Relaxed crystal structures

InGaS2 (P63mc), relaxed in rev-vdW-DF2:
{"group": "P6_3mc", "cell": {"a": 3.742, "c": 16.012}, "sites": [["Ga", "2b", "1/3", "2/3", 0.1675], ["In", "2b", "1/3", "2/3", 0.3322], ["S", "2b", "1/3", "2/3", 0.603], ["S", "2b", "1/3", "2/3", 0.9119]]}

InGaS2 (P-6m2), relaxed in rev-vdW-DF2:
{"group": "P-6m2", "cell": {"a": 3.747, "c": 15.982}, "sites": [["Ga", "2h", "1/3", "2/3", 0.0771], ["S", "2i", "2/3", "1/3", 0.1413], ["In", "2i", "2/3", "1/3", 0.4125], ["S", "2h", "1/3", "2/3", 0.333]]}

Ga4SeS5 (Pmm2), relaxed in r2SCAN+rVV10:
{"group": "Pmm2", "cell": {"a": 3.672, "b": 11.208, "c": 5.327}, "sites": [["Ga", "2g", 0, 0.336, 0], ["S", "2g", 0, 0.1613, 0.2328], ["Se", "1b", 0, 0.5, 0.2659], ["Ga", "2h", 0.5, 0.1567, 0.4992], ["S", "2h", 0.5, 0.3307, 0.7333], ["S", "1c", 0.5, 0, 0.7484]]}

Ga4SeS5 (P1), relaxed in r2SCAN+rVV10:
{"group": "P1", "cell": {"a": 6.504, "b": 6.454, "c": 7.038, "alpha": 116.35, "beta": 116.51, "gamma": 59.92}, "sites": [["Ga", "1a", 0.25, 0.4167, 0], ["Ga", "1a", 0.5641, 0.7885, 0.0129], ["Ga", "1a", 0.3897, 0.2833, 0.5019], ["Ga", "1a", 0.7494, 0.5974, 0.5098], ["Se", "1a", 0.0225, 0.2174, 0.3538], ["S", "1a", 0.3612, 0.5802, 0.3835], ["S", "1a", 0.7068, 0.9082, 0.3958], ["S", "1a", 0.2078, 0.0554, 0.8658], ["S", "1a", 0.5421, 0.3997, 0.8853], ["S", "1a", 0.8736, 0.7329, 0.8925]]}

Ga4SeS5 (P1), relaxed in r2SCAN+rVV10:
{"group": "P1", "cell": {"a": 6.496, "b": 6.463, "c": 6.36, "alpha": 99.14, "beta": 99.24, "gamma": 120.5}, "sites": [["Ga", "1a", 0.5833, 0.4167, 0], ["Ga", "1a", 0.2259, 0.7287, -0.0028], ["Ga", "1a", 0.4203, 0.5885, 0.4995], ["Ga", "1a", 0.7281, 0.2212, 0.4969], ["Se", "1a", 0.9577, 0.8015, 0.1476], ["S", "1a", 0.2673, 0.4272, 0.1164], ["S", "1a", 0.6136, 0.1063, 0.1121], ["S", "1a", 0.7797, 0.9529, 0.6357], ["S", "1a", 0.4318, 0.2709, 0.6161], ["S", "1a", 0.1069, 0.6085, 0.6132]]}
